Relaxed point defects in SbAl3Te4LiNa (Imm2)

Each is one defect in a periodic cell, named by the atoms that it adds and removes. Nearby atoms may have rearranged, and its site needn't be the most stable one. Unless it was free, the lattice is the bulk crystal's, which may come from another functional.

One interstitial Sb atom (Al15Li5Na5Sb6Te20, charge -1), relaxed in r2SCAN+rVV10:
51
Lattice="-4.2852 8.5683 0 -8.5704 -4.2841 0 -2.1426 -2.1421 16.9512" pbc="T T T"
Sb -8.582 0.028 0.014
Sb -8.595 4.267 0.05
Sb -4.246 4.305 0.049
Sb -4.295 8.535 0.001
Al -8.579 -2.153 1.516
Al -4.291 -2.124 1.537
Al -8.568 2.138 1.609
Al -4.274 2.14 1.568
Al -4.28 6.437 1.607
Te -6.44 -2.123 3.07
Te -6.411 2.123 3.147
Te -2.127 2.1 3.106
Te -6.454 6.436 3.117
Te -10.706 2.175 3.174
Li -10.667 -0.036 4.721
Li -6.51 4.302 4.744
Li -6.476 -0.062 4.79
Li -2.181 -0.018 4.827
Li -10.657 4.376 4.787
Te -4.294 4.282 6.256
Te -8.539 -4.212 6.373
Te -8.603 -0.049 6.439
Te -4.354 -0.089 6.454
Te -8.559 4.352 6.491
Al -12.609 2.144 7.802
Al -4.508 2.168 7.84
Al -8.558 2.124 7.934
Al -8.842 -2.161 8.074
Al -3.926 -2.133 8.106
Te -11.135 -2.163 9.461
Te -10.619 2.099 9.47
Te -6.509 2.195 9.495
Te -5.965 6.471 9.463
Te -5.066 -2.203 10.41
Sb -7.9 -2.176 10.454
Na -10.622 -4.246 11.591
Na -10.463 -0.137 11.583
Na -6.599 4.437 11.61
Na -6.414 0.213 11.748
Na -10.798 3.989 11.786
Te -12.834 0.006 13.762
Te -8.614 -4.317 13.931
Te -4.224 0.038 13.861
Te -8.54 0.058 13.936
Te -8.594 4.239 13.909
Al -8.577 -2.131 15.41
Al -4.286 -2.131 15.374
Al -12.86 2.092 15.407
Al -4.277 2.184 15.378
Al -8.566 2.152 15.505
Sb -6.422 -2.124 16.941

One interstitial Sb atom (Al15Li5Na5Sb6Te20, charge -3), relaxed in r2SCAN+rVV10:
51
Lattice="-4.2852 8.5683 0 -8.5704 -4.2841 0 -2.1426 -2.1421 16.9512" pbc="T T T"
Sb -0.167 0.273 0.053
Sb -8.663 4.181 0.242
Sb -4.329 4.204 0.246
Sb -8.614 0.111 0.254
Al -7.479 6.497 0.612
Al -4.27 6.566 1.505
Al -8.489 -2.067 1.815
Al -4.215 2.105 1.833
Al -8.586 2.161 1.905
Te -6.258 -2.105 3.044
Te -6.411 6.448 3.052
Te -10.786 2.146 3.322
Te -6.398 2.114 3.394
Te -2.091 2.084 3.387
Li -6.495 -0.191 4.846
Li -10.725 4.433 4.768
Li -6.501 4.371 4.83
Li -2.293 -0.139 4.854
Li -10.787 -0.014 4.881
Te -8.629 -4.43 6.397
Te -8.649 -0.082 6.517
Te -4.343 4.098 6.513
Te -4.388 -0.175 6.622
Te -8.628 4.181 6.59
Al -8.699 -2.301 7.966
Al -12.861 2.012 7.988
Al -8.604 2.016 8.121
Al -4.374 1.992 8.13
Al -4.336 -2.299 8.237
Te -10.78 -2.394 9.614
Te -6.659 -2.348 9.562
Te -10.757 1.934 9.633
Te -6.323 6.21 9.59
Te -6.495 2.011 9.713
Na -10.876 -0.316 11.814
Na -6.253 -0.269 11.797
Na -2.153 -0.331 11.914
Na -10.648 4.045 11.857
Na -6.575 3.895 12.26
Te -4.31 -2.491 12.374
Te -8.582 -0.143 13.78
Te -4.227 0.76 13.87
Te -8.455 -4.197 14.013
Te -12.808 0.313 14.06
Al -4.406 -1.733 14.965
Sb -8.058 4.246 15.37
Al -8.646 -2.081 15.565
Al -8.709 1.744 15.612
Al -12.921 2.354 15.668
Al -4.345 2.527 15.693
Sb -6.378 -1.878 16.881

One interstitial Sb atom (Al15Li5Na5Sb6Te20, charge +2, atomic moments summing to 0.6 μB), loosely relaxed in r2SCAN+rVV10:
51
Lattice="-4.2852 8.5683 0 -8.5704 -4.2841 0 -2.1426 -2.1421 16.9512" pbc="T T T"
Sb -8.628 4.222 0.022
Sb -8.563 -0.041 0.064
Sb -4.244 4.232 0.066
Sb -4.288 8.48 0.05
Al -4.26 2.057 1.545
Al -8.572 -2.209 1.575
Al -4.316 -2.205 1.561
Al -8.583 2.106 1.603
Al -4.28 6.368 1.619
Te -6.438 -2.164 3.119
Te -6.4 2.078 3.088
Te -2.148 2.082 3.111
Te -6.46 6.37 3.097
Te -10.71 2.109 3.166
Li -6.211 4.229 4.645
Li -10.652 -0.06 4.731
Li -2.368 -0.056 4.681
Li -10.698 4.281 4.733
Li -6.471 -0.032 4.751
Te -8.712 -4.24 6.186
Te -8.406 4.275 6.193
Te -4.193 4.311 6.436
Te -8.565 0.013 6.491
Te -4.383 0.029 6.493
Al -4.064 -2.223 7.808
Al -12.921 2.258 7.779
Al -8.798 -2.218 7.863
Al -8.442 2.252 7.856
Al -4.328 2.197 8.019
Sb -6.418 -2.79 9.104
Te -10.698 2.779 9.305
Te -6.467 2.231 9.55
Te -6.34 6.57 9.455
Te -10.768 -1.978 9.561
Te -6.368 -1.86 11.595
Na -2.282 0.114 11.636
Na -10.567 0.151 11.623
Na -6.433 4.578 11.646
Na -10.744 3.762 12.229
Na -6.433 1.159 12.334
Te -12.793 -0.095 13.784
Te -8.81 -4.401 13.908
Te -8.38 4.127 13.925
Te -4.22 -0.062 13.953
Te -8.663 -0.046 13.955
Al -4.267 -2.262 15.427
Al -8.597 -2.248 15.425
Al -12.902 2.012 15.405
Al -8.56 2.059 15.541
Al -4.256 2.112 15.454
Sb -6.43 -2.227 16.929

One interstitial Sb atom (Al15Li5Na5Sb6Te20, charge -2, atomic moments summing to 0.4 μB), relaxed in r2SCAN+rVV10:
51
Lattice="-4.2852 8.5683 0 -8.5704 -4.2841 0 -2.1426 -2.1421 16.9512" pbc="T T T"
Sb -8.706 -4.018 0.068
Sb -8.602 0.13 0.228
Sb -4.329 4.277 0.213
Sb -8.688 4.189 0.252
Al -7.469 6.486 0.59
Al -4.244 6.577 1.591
Al -8.502 -2.038 1.796
Al -4.234 2.135 1.791
Al -8.58 2.162 1.898
Te -6.271 -2.109 3.014
Te -6.427 6.472 3.04
Te -2.111 2.138 3.338
Te -10.775 2.163 3.335
Te -6.383 2.128 3.362
Li -6.487 -0.191 4.829
Li -2.264 -0.086 4.843
Li -6.484 4.373 4.829
Li -10.758 4.459 4.787
Li -10.802 -0.004 4.914
Te -8.639 -4.446 6.449
Te -8.638 -0.114 6.522
Te -4.357 4.102 6.543
Te -8.63 4.153 6.548
Te -4.369 -0.171 6.582
Al -8.684 -2.309 8.009
Al -12.899 1.997 8.04
Al -8.613 2 8.106
Al -4.362 1.972 8.132
Al -4.333 -2.311 8.159
Te -10.773 -2.424 9.641
Te -6.59 -2.353 9.561
Te -10.768 1.917 9.632
Te -6.398 6.177 9.617
Te -6.499 1.96 9.697
Na -10.873 -0.312 11.8
Na -6.219 -0.303 11.8
Na -10.711 4.042 11.794
Na -2.176 -0.391 11.937
Na -6.542 3.903 12.136
Te -4.367 -2.595 12.669
Te -8.569 -0.147 13.762
Te -4.222 0.797 13.867
Te -8.459 -4.196 14.003
Te -12.827 0.339 14.029
Al -4.334 -1.575 15.127
Sb -8.009 4.146 15.324
Al -8.643 -2.08 15.533
Al -8.767 1.688 15.604
Al -12.916 2.363 15.642
Al -4.324 2.577 15.673
Sb -6.38 -1.89 16.873

One interstitial Al atom (Al16Li5Na5Sb5Te20, charge +3), relaxed in r2SCAN+rVV10:
51
Lattice="-4.2852 8.5683 0 -8.5704 -4.2841 0 -2.1426 -2.1421 16.9512" pbc="T T T"
Sb -4.282 -0.019 0.041
Sb -12.839 4.27 0.043
Sb -8.563 -0.02 0.051
Sb -8.564 4.279 0.068
Sb -4.291 4.253 0.05
Al -8.564 -2.16 1.578
Al -4.278 -2.14 1.59
Al -8.54 2.126 1.571
Al -4.277 2.109 1.581
Al -4.288 6.406 1.56
Te -6.424 -2.076 3.15
Te -10.705 2.122 3.117
Te -2.138 2.057 3.144
Te -6.417 2.127 3.159
Te -6.414 6.432 3.153
Li -10.822 -0.044 4.54
Li -10.766 4.296 4.52
Li -6.464 4.283 4.645
Li -6.65 0.031 4.745
Li -2.022 -0.043 4.757
Te -4.338 0.019 6.272
Te -8.425 -4.21 6.466
Te -8.823 -0.04 6.453
Te -8.666 4.281 6.609
Te -4.289 4.326 6.627
Al -4.547 -1.918 7.988
Al -4.139 1.949 7.995
Al -6.485 4.304 8.048
Al -8.623 -2.119 8.059
Al -8.843 1.965 8.082
Al -12.692 2.359 8.098
Te -6.465 2.115 9.453
Te -6.504 6.495 9.453
Te -10.727 -2.334 9.641
Te -6.522 -1.893 9.645
Te -10.761 2.166 9.818
Na -10.742 -0.178 11.862
Na -6.41 4.322 11.898
Na -10.675 4.518 11.858
Na -10.677 -4.343 11.996
Na -6.443 0.134 12.016
Te -8.496 -4.315 13.917
Te -12.853 -0.025 13.916
Te -8.634 -0.027 13.926
Te -4.269 -0.021 13.943
Te -8.556 4.26 13.905
Al -8.568 -2.177 15.458
Al -4.273 -2.178 15.465
Al -12.835 2.115 15.46
Al -8.578 2.122 15.459
Al -4.284 2.132 15.474

One interstitial Al atom (Al16Li5Na5Sb5Te20, charge +2, atomic moments summing to 0.4 μB), relaxed in r2SCAN+rVV10:
51
Lattice="-4.2852 8.5683 0 -8.5704 -4.2841 0 -2.1426 -2.1421 16.9512" pbc="T T T"
Sb -8.571 -0.024 0.044
Sb -4.28 -0.018 0.032
Sb -12.844 4.27 0.036
Sb -4.287 4.251 0.041
Sb -8.569 4.279 0.056
Al -8.568 -2.162 1.583
Al -4.28 -2.142 1.589
Al -8.549 2.126 1.569
Al -4.283 2.11 1.583
Al -4.288 6.404 1.56
Te -6.425 -2.085 3.147
Te -10.709 2.124 3.118
Te -2.144 2.062 3.144
Te -6.415 6.417 3.146
Te -6.427 2.132 3.152
Li -10.8 -0.042 4.596
Li -10.756 4.295 4.585
Li -6.469 4.279 4.707
Li -2.053 -0.052 4.787
Li -6.609 0.033 4.78
Te -4.334 0.014 6.312
Te -8.45 -4.208 6.463
Te -8.79 -0.039 6.451
Te -8.697 4.248 6.628
Te -4.256 4.36 6.642
Al -4.575 -1.942 8.027
Al -4.106 1.975 8.022
Al -8.623 -2.119 8.055
Al -8.821 1.954 8.116
Al -12.707 2.372 8.132
Al -6.481 4.306 8.059
Te -6.434 2.086 9.445
Te -6.528 6.524 9.453
Te -10.675 -2.296 9.659
Te -6.577 -1.93 9.666
Te -10.755 2.172 9.815
Na -10.737 -0.136 11.822
Na -6.418 4.318 11.812
Na -10.664 4.486 11.826
Na -10.662 -4.354 11.936
Na -6.468 0.151 11.949
Te -8.5 -4.312 13.91
Te -12.866 -0.025 13.896
Te -8.632 -0.025 13.921
Te -4.277 -0.021 13.909
Te -8.542 4.259 13.895
Al -4.275 -2.173 15.446
Al -12.841 2.113 15.446
Al -8.571 -2.174 15.453
Al -8.577 2.123 15.452
Al -4.286 2.128 15.45

Te in place of one Na atom (Al15Li5Na4Sb5Te21, charge +1), relaxed in r2SCAN+rVV10:
50
Lattice="-4.2852 8.5683 0 -8.5704 -4.2841 0 -2.1426 -2.1421 16.9512" pbc="T T T"
Sb -8.523 0.004 0.046
Sb -8.534 4.283 0.032
Sb -4.249 -0.023 0.062
Sb -12.801 4.275 0.054
Sb -4.225 4.3 0.063
Al -4.256 -2.159 1.603
Al -8.524 -2.142 1.584
Al -8.544 2.146 1.589
Al -4.262 2.139 1.582
Al -4.259 6.43 1.613
Te -2.111 2.141 3.136
Te -6.401 -2.142 3.162
Te -10.679 2.147 3.164
Te -6.401 2.147 3.152
Te -6.405 6.419 3.168
Li -2.215 0.004 4.744
Li -10.725 -0.007 4.761
Li -6.464 0.005 4.762
Li -10.801 4.294 4.758
Li -6.417 4.274 4.775
Te -8.668 -4.322 6.448
Te -8.624 4.315 6.403
Te -8.597 -0.002 6.494
Te -4.337 0.004 6.498
Te -4.286 4.299 6.497
Al -8.736 2.182 7.94
Al -8.739 -2.181 7.958
Al -4.18 -2.152 7.974
Al -4.177 2.148 7.99
Al -12.898 2.153 8.052
Te -6.48 -2.358 9.435
Te -6.489 2.354 9.433
Te -10.743 -2.162 9.649
Te -10.759 2.277 9.602
Te -6.449 6.336 9.634
Te -6.946 0.002 10.905
Na -10.567 0.078 11.718
Na -2.391 -0.055 11.833
Na -6.373 4.234 11.937
Na -10.76 4.325 11.945
Te -8.71 -4.301 13.88
Te -12.725 -0.021 13.884
Te -8.546 -0.001 13.918
Te -4.468 -0.007 13.946
Te -8.56 4.301 13.929
Al -8.522 -2.17 15.447
Al -12.819 2.121 15.427
Al -4.23 2.114 15.447
Al -4.241 -2.105 15.477
Al -8.502 2.153 15.468

Te in place of one Na atom (Al15Li5Na4Sb5Te21, charge +3), loosely relaxed in r2SCAN+rVV10:
50
Lattice="-4.2852 8.5683 0 -8.5704 -4.2841 0 -2.1426 -2.1421 16.9512" pbc="T T T"
Sb -12.838 4.244 0.019
Sb -8.615 4.309 0.014
Sb -8.585 -0.01 0.092
Sb -4.266 4.397 0.143
Sb -4.33 -0.134 0.151
Al -8.577 -2.184 1.601
Al -4.297 2.134 1.557
Al -8.602 2.17 1.597
Al -4.31 -2.231 1.733
Al -4.305 6.489 1.725
Te -6.435 2.146 3.097
Te -2.168 2.115 3.108
Te -6.493 -2.16 3.203
Te -10.694 2.165 3.191
Te -6.448 6.418 3.246
Li -10.62 -0.029 4.742
Li -6.458 0.032 4.78
Li -2.28 0.028 4.798
Li -6.318 4.224 4.784
Li -10.84 4.288 4.817
Te -8.574 4.294 6.287
Te -4.179 4.319 6.437
Te -8.699 -4.304 6.454
Te -8.561 -0.01 6.539
Te -4.356 0.046 6.542
Al -4.156 -2.198 7.87
Al -8.74 2.226 7.878
Al -8.772 -2.192 7.978
Al -12.872 2.144 8
Al -4.123 2.225 7.98
Te -6.436 -2.428 9.368
Te -6.455 2.466 9.378
Te -10.735 2.346 9.571
Te -6.443 6.227 9.564
Te -10.733 -2.122 9.716
Te -6.427 0.015 10.714
Na -9.821 0.166 11.549
Na -3.04 -0.128 11.563
Na -11.012 4.334 11.974
Na -6.145 4.25 11.976
Te -9.117 -4.293 13.82
Te -12.337 -0.014 13.819
Te -8.58 4.27 13.823
Te -8.029 -0.025 14.166
Te -4.861 -0.005 14.168
Al -12.871 2.129 15.335
Al -8.588 -2.306 15.514
Al -4.357 -2.283 15.546
Al -8.526 2.25 15.541
Al -4.293 2.283 15.509

Te in place of one Na atom (Al15Li5Na4Sb5Te21, charge -1), relaxed in r2SCAN+rVV10:
50
Lattice="-4.2852 8.5683 0 -8.5704 -4.2841 0 -2.1426 -2.1421 16.9512" pbc="T T T"
Sb -8.568 -4.283 0.024
Sb -4.236 -0.009 0.036
Sb -8.559 4.314 0.022
Sb -8.561 -0.002 0.095
Sb -4.202 4.337 0.069
Al -8.577 -2.156 1.602
Al -4.285 -2.135 1.602
Al -8.545 2.175 1.587
Al -4.274 2.153 1.568
Al -4.274 6.462 1.615
Te -6.401 2.159 3.142
Te -6.43 -2.132 3.156
Te -2.147 2.147 3.154
Te -10.684 2.206 3.151
Te -6.426 6.407 3.154
Li -10.695 0.043 4.772
Li -6.44 0.011 4.805
Li -2.091 -0.012 4.76
Li -6.38 4.286 4.824
Li -10.652 4.315 4.852
Te -4.232 0.044 6.349
Te -8.559 -4.3 6.424
Te -8.585 0.078 6.443
Te -4.236 4.385 6.447
Te -8.5 4.293 6.481
Al -8.607 -2.111 7.919
Al -4.151 -2.057 7.932
Al -4.279 2.193 7.924
Al -12.785 2.191 8.074
Al -8.5 2.17 8.094
Te -6.388 -2.267 9.305
Te -10.733 -2.152 9.464
Te -6.317 1.95 9.512
Te -10.664 2.237 9.643
Te -6.384 6.412 9.597
Na -10.516 -0.053 11.615
Na -6.454 4.063 11.647
Te -7.486 -0.929 11.728
Na -2.392 0.07 11.72
Na -6.606 -3.951 11.832
Te -12.858 0 13.818
Te -8.589 4.332 13.849
Te -8.746 -4.313 13.908
Te -4.527 0.086 13.895
Te -8.821 0.024 14.154
Al -4.266 -2.063 15.375
Al -12.857 2.109 15.407
Al -4.22 2.171 15.416
Al -8.567 -2.218 15.511
Al -8.492 2.277 15.499

Te in place of one Na atom (Al15Li5Na4Sb5Te21, charge -3), relaxed in r2SCAN+rVV10:
50
Lattice="-4.2852 8.5683 0 -8.5704 -4.2841 0 -2.1426 -2.1421 16.9512" pbc="T T T"
Sb -12.8 4.28 0.035
Sb -8.401 -0.03 0.095
Sb -4.273 4.342 0.08
Al -4.276 -2.154 1.546
Al -4.317 2.105 1.499
Al -8.515 -2.151 1.621
Al -8.508 2.153 1.575
Al -4.28 6.454 1.644
Te -2.108 2.144 3.113
Te -6.366 2.153 3.15
Te -6.439 6.437 3.149
Te -6.376 -2.146 3.173
Te -10.732 2.22 3.186
Li -10.725 0.024 4.736
Li -2.076 0.029 4.742
Li -6.453 0.013 4.796
Li -10.7 4.319 4.847
Li -6.351 4.301 4.78
Te -8.619 0.052 6.446
Te -4.231 0.061 6.353
Te -8.505 4.274 6.422
Te -8.568 -4.278 6.467
Te -4.24 4.362 6.481
Al -4.194 -2.094 7.892
Al -8.591 -2.105 7.997
Al -4.285 2.177 7.977
Al -12.796 2.191 8.084
Al -8.516 2.173 8.069
Te -6.35 -2.072 9.338
Te -10.752 -2.101 9.548
Te -6.352 2.003 9.537
Te -10.67 2.295 9.643
Te -6.414 6.43 9.564
Na -6.366 4.144 11.665
Na -6.593 -3.793 11.762
Na -2.489 0.024 11.766
Na -10.572 0.064 11.756
Te -7.656 -0.75 11.981
Te -8.678 -4.777 13.612
Te -8.55 4.617 13.701
Te -12.874 -0.189 13.898
Te -4.538 0.134 13.997
Te -8.917 -0.009 14.407
Al -8.578 -2.525 15.204
Al -8.429 2.436 15.278
Al -4.26 -1.999 15.437
Al -12.796 1.945 15.404
Al -4.18 2.116 15.606
Sb -6.471 -2.194 16.907
Sb -10.592 2.14 16.911

Te in place of one Na atom (Al15Li5Na4Sb5Te21, charge +2, atomic moments summing to 0.6 μB), loosely relaxed in r2SCAN+rVV10:
50
Lattice="-4.2852 8.5683 0 -8.5704 -4.2841 0 -2.1426 -2.1421 16.9512" pbc="T T T"
Sb -8.613 4.297 0.043
Sb -4.277 8.531 0.047
Sb -4.325 -0.075 0.093
Sb -8.593 -0.012 0.099
Sb -4.279 4.33 0.087
Al -8.571 -2.177 1.605
Al -4.301 2.129 1.563
Al -8.608 2.157 1.605
Al -4.302 -2.184 1.668
Al -4.302 6.436 1.663
Te -2.165 2.115 3.124
Te -6.439 2.15 3.118
Te -6.462 -2.143 3.191
Te -10.718 2.155 3.188
Te -6.444 6.414 3.203
Li -10.639 -0.026 4.739
Li -6.449 0.03 4.765
Li -2.254 0.005 4.768
Li -6.336 4.249 4.771
Li -10.828 4.293 4.786
Te -8.581 4.295 6.312
Te -8.688 -4.303 6.453
Te -8.557 0.006 6.523
Te -4.34 0.03 6.527
Te -4.193 4.33 6.452
Al -4.158 -2.191 7.898
Al -8.734 2.22 7.903
Al -8.752 -2.173 7.966
Al -12.873 2.155 8.022
Al -4.133 2.208 7.972
Te -6.436 -2.397 9.383
Te -6.452 2.428 9.39
Te -10.736 2.381 9.586
Te -6.442 6.213 9.583
Te -10.725 -2.122 9.687
Te -6.422 0.016 10.744
Na -2.677 -0.13 11.66
Na -10.195 0.166 11.667
Na -6.257 4.198 12.008
Na -10.912 4.406 12.004
Te -8.951 -4.3 13.87
Te -12.503 -0.014 13.867
Te -8.586 4.267 13.884
Te -8.308 -0.022 14.048
Te -4.575 -0.017 14.045
Al -12.873 2.125 15.396
Al -8.612 -2.218 15.493
Al -4.324 -2.206 15.514
Al -8.566 2.168 15.51
Al -4.283 2.187 15.483

Te in place of one Na atom (Al15Li5Na4Sb5Te21, charge -4, atomic moments summing to 0.4 μB), relaxed in r2SCAN+rVV10:
50
Lattice="-4.2852 8.5683 0 -8.5704 -4.2841 0 -2.1426 -2.1421 16.9512" pbc="T T T"
Sb -12.84 4.249 0.136
Sb -8.561 4.322 0.205
Sb -4.256 4.401 0.159
Al -8.471 -2.018 1.439
Al -4.326 2.099 1.47
Al -4.379 -1.978 1.551
Al -8.48 2.061 1.562
Al -4.262 6.471 1.777
Te -2.093 2.207 2.97
Te -6.478 -2.061 3.171
Te -6.364 2.102 3.164
Te -10.621 2.175 3.23
Te -6.496 6.545 3.179
Li -6.417 4.324 4.674
Li -10.628 -0.053 4.809
Li -1.932 0.166 4.773
Li -6.514 0.009 4.891
Li -10.735 4.359 4.851
Te -4.204 0.048 6.24
Te -4.298 4.397 6.334
Te -8.497 4.27 6.362
Te -8.504 -4.136 6.649
Te -8.587 -0.081 6.627
Al -4.443 2.186 7.83
Al -4.091 -2.09 7.857
Al -12.774 2.181 8.015
Al -8.546 2.174 8.007
Al -8.495 -2.099 8.507
Te -11.057 -2.081 9.46
Te -5.995 -2.004 9.522
Te -6.453 2.047 9.509
Te -6.31 6.416 9.536
Te -10.663 2.216 9.566
Na -10.74 -4.191 11.77
Na -10.578 0.077 11.782
Na -6.417 4.137 11.754
Na -10.747 4.361 11.796
Te -8.532 -2.082 11.856
Te -12.801 -0.169 13.917
Te -4.417 0.03 13.901
Te -8.442 0.648 13.908
Te -8.554 4.516 13.941
Te -8.607 -4.811 13.951
Al -8.536 -2.034 14.573
Al -4.276 -1.993 15.513
Al -4.259 2.061 15.507
Al -12.817 1.859 15.584
Al -8.578 2.476 15.604
Sb -10.481 -2.083 16.734
Sb -6.62 -2.103 16.754

Te in place of one Li atom (Al15Li4Na5Sb5Te21, charge +1), relaxed in r2SCAN+rVV10:
50
Lattice="-4.2852 8.5683 0 -8.5704 -4.2841 0 -2.1426 -2.1421 16.9512" pbc="T T T"
Sb -8.585 -0.008 0.018
Al -8.67 -2.187 1.501
Al -4.165 -2.154 1.5
Al -4.162 2.145 1.487
Al -8.664 2.18 1.478
Al -4.289 6.439 1.556
Te -6.426 -2.464 2.948
Te -6.426 2.47 2.913
Te -10.724 2.191 3.124
Te -6.406 6.417 3.15
Te -2.151 2.117 3.162
Te -7.187 0.011 4.191
Li -10.723 0.023 4.781
Li -2.259 -0.017 4.901
Li -10.73 4.212 4.98
Li -6.438 4.348 4.953
Te -8.629 -4.297 6.511
Te -4.28 4.262 6.509
Te -4.394 -0.003 6.554
Te -8.571 4.305 6.551
Te -8.808 -0.005 6.729
Al -4.241 -2.093 8.097
Al -12.845 2.116 8.06
Al -4.244 2.11 8.071
Al -8.533 -2.248 8.163
Al -8.522 2.233 8.169
Te -6.384 -2.163 9.643
Te -10.694 -2.143 9.645
Te -10.714 2.162 9.617
Te -6.371 2.163 9.642
Te -6.385 6.415 9.621
Na -10.743 -4.301 11.717
Na -10.701 0.015 11.727
Na -6.439 0.007 11.718
Na -10.732 4.275 11.749
Na -6.419 4.296 11.742
Te -8.61 -4.257 13.836
Te -12.84 0.014 13.846
Te -4.303 0.005 13.849
Te -8.577 4.258 13.833
Te -8.564 -0.015 13.86
Al -4.318 -2.162 15.345
Al -8.597 -2.146 15.396
Al -8.563 2.127 15.378
Al -12.906 2.172 15.357
Al -4.279 2.155 15.372
Sb -6.441 -2.151 16.942
Sb -10.746 2.163 16.879
Sb -6.414 2.168 16.937
Sb -6.483 6.395 16.904

Te in place of one Li atom (Al15Li4Na5Sb5Te21, charge -1), loosely relaxed in r2SCAN+rVV10:
50
Lattice="-4.2852 8.5683 0 -8.5704 -4.2841 0 -2.1426 -2.1421 16.9512" pbc="T T T"
Sb -12.727 4.187 0.001
Sb -8.404 -0.023 0.115
Sb -8.457 4.093 0.148
Al -3.598 1.986 1.359
Al -8.264 -2.243 1.572
Al -8.467 6.312 1.593
Al -4.362 6.342 1.578
Al -8.655 1.998 1.883
Te -5.697 2.918 2.414
Te -6.225 -2.082 3.159
Te -10.952 2.127 3.217
Te -1.759 2.112 3.177
Te -6.442 6.511 3.216
Te -7.316 1.498 4.096
Li -10.928 -0.055 4.847
Li -6.697 4.192 4.826
Li -10.914 4.342 4.824
Li -2.425 0.068 4.923
Te -4.67 -0.033 6.508
Te -4.529 4.224 6.528
Te -8.802 -4.309 6.556
Te -8.84 -0.073 6.626
Te -8.816 4.314 6.588
Al -4.571 -2.112 8.113
Al -13.122 2.089 8.073
Al -8.855 2.121 8.084
Al -4.568 2.065 8.07
Al -8.854 -2.201 8.16
Te -10.993 2.15 9.644
Te -6.704 2.135 9.636
Te -6.677 6.404 9.641
Te -11.02 -2.212 9.677
Te -6.698 -2.168 9.708
Na -10.419 -0.017 11.651
Na -6.226 0.018 11.725
Na -6.221 4.25 11.721
Na -10.473 -4.342 11.753
Na -10.567 4.245 11.801
Te -12.582 0.01 13.782
Te -4.086 -0.047 13.848
Te -8.373 -0.098 13.876
Te -8.362 4.096 13.862
Te -8.406 -4.332 13.97
Al -4.085 -2.263 15.318
Al -3.995 2.162 15.34
Al -8.412 -2.161 15.497
Al -8.43 1.981 15.501
Al -12.681 2.053 15.467
Sb -6.18 -2.314 16.895
Sb -6.15 2.111 16.866

Te in place of one Li atom (Al15Li4Na5Sb5Te21, charge -3), relaxed in r2SCAN+rVV10:
50
Lattice="-4.2852 8.5683 0 -8.5704 -4.2841 0 -2.1426 -2.1421 16.9512" pbc="T T T"
Sb -8.637 4.266 0.023
Sb -4.423 0.042 0.052
Sb -8.663 -4.093 0.151
Al -4.162 2.283 1.465
Al -4.534 6.436 1.548
Al -4.355 -2.143 1.59
Al -8.567 2.124 1.718
Al -8.425 -1.764 1.879
Te -6.1 3.371 2.663
Te -10.983 1.952 3.024
Te -6.288 -2.805 3.137
Te -2.155 2.124 3.124
Te -6.604 6.819 3.182
Te -7.539 0.346 3.289
Li -10.145 -0.024 4.599
Li -10.669 3.829 4.924
Li -2.188 0.207 4.994
Li -6.277 4.62 4.957
Te -4.426 -0.088 6.488
Te -4.055 4.168 6.505
Te -8.546 -4.38 6.6
Te -8.486 4.12 6.552
Te -8.43 -0.19 6.754
Al -4.27 -2.222 8.023
Al -12.789 1.989 8.07
Al -4.245 2.009 8.057
Al -8.497 1.992 8.162
Al -8.54 -2.283 8.253
Te -6.397 6.273 9.566
Te -10.744 -2.365 9.717
Te -6.323 -2.347 9.711
Te -10.681 2.046 9.67
Te -6.34 2.08 9.694
Na -10.759 -0.145 11.712
Na -6.498 -0.133 11.712
Na -2.192 -0.267 11.798
Na -6.584 4.224 11.784
Na -10.779 4.105 11.867
Te -12.909 0.245 13.704
Te -8.632 0.037 13.789
Te -4.389 -0.033 13.782
Te -8.66 -4.206 13.878
Te -8.649 4.339 13.931
Al -4.3 2.279 15.137
Al -8.692 -2.055 15.424
Al -8.632 2.131 15.428
Al -4.341 -2.076 15.522
Al -12.989 2.238 15.497
Sb -10.88 -2.054 16.843
Sb -6.361 2.252 16.759

Te in place of one Li atom (Al15Li4Na5Sb5Te21, charge -2, atomic moments summing to 0.5 μB), loosely relaxed in r2SCAN+rVV10:
50
Lattice="-4.2852 8.5683 0 -8.5704 -4.2841 0 -2.1426 -2.1421 16.9512" pbc="T T T"
Sb -8.675 4.259 0.029
Sb -8.657 -4.054 0.06
Sb -4.472 0.096 0.128
Al -4.235 2.349 1.548
Al -4.385 6.568 1.509
Al -4.334 -2.153 1.591
Al -8.468 -1.858 1.715
Al -8.608 2.046 1.654
Te -6.286 3.132 2.891
Te -6.31 -2.797 3.137
Te -7.286 0.213 3.125
Te -10.886 2.013 3.076
Te -2.148 2.165 3.115
Te -6.48 6.711 3.113
Li -10.18 -0.026 4.678
Li -2.164 0.146 4.925
Li -10.645 3.893 5.029
Li -6.239 4.664 5.056
Te -4.376 -0.115 6.469
Te -4.018 4.163 6.525
Te -8.546 -4.41 6.592
Te -8.449 4.121 6.573
Te -8.364 -0.181 6.696
Al -4.227 -2.222 8.041
Al -4.193 1.978 8.048
Al -12.751 1.98 8.102
Al -8.511 -2.283 8.202
Al -8.45 1.969 8.157
Te -6.364 6.257 9.594
Te -10.687 -2.371 9.696
Te -6.314 -2.355 9.68
Te -10.624 2.015 9.678
Te -6.291 2.037 9.677
Na -10.8 -0.183 11.735
Na -6.576 -0.169 11.692
Na -2.238 -0.266 11.804
Na -10.769 4.106 11.836
Na -6.672 4.167 11.756
Te -13 0.245 13.704
Te -4.463 0.023 13.793
Te -8.665 0.106 13.828
Te -8.655 -4.14 13.857
Te -8.692 4.405 13.972
Al -4.406 2.308 15.159
Al -8.708 -2.007 15.429
Al -8.682 2.203 15.449
Al -12.966 2.286 15.427
Al -4.43 -2.003 15.531
Sb -10.943 -2.063 16.786
Sb -6.438 2.298 16.842
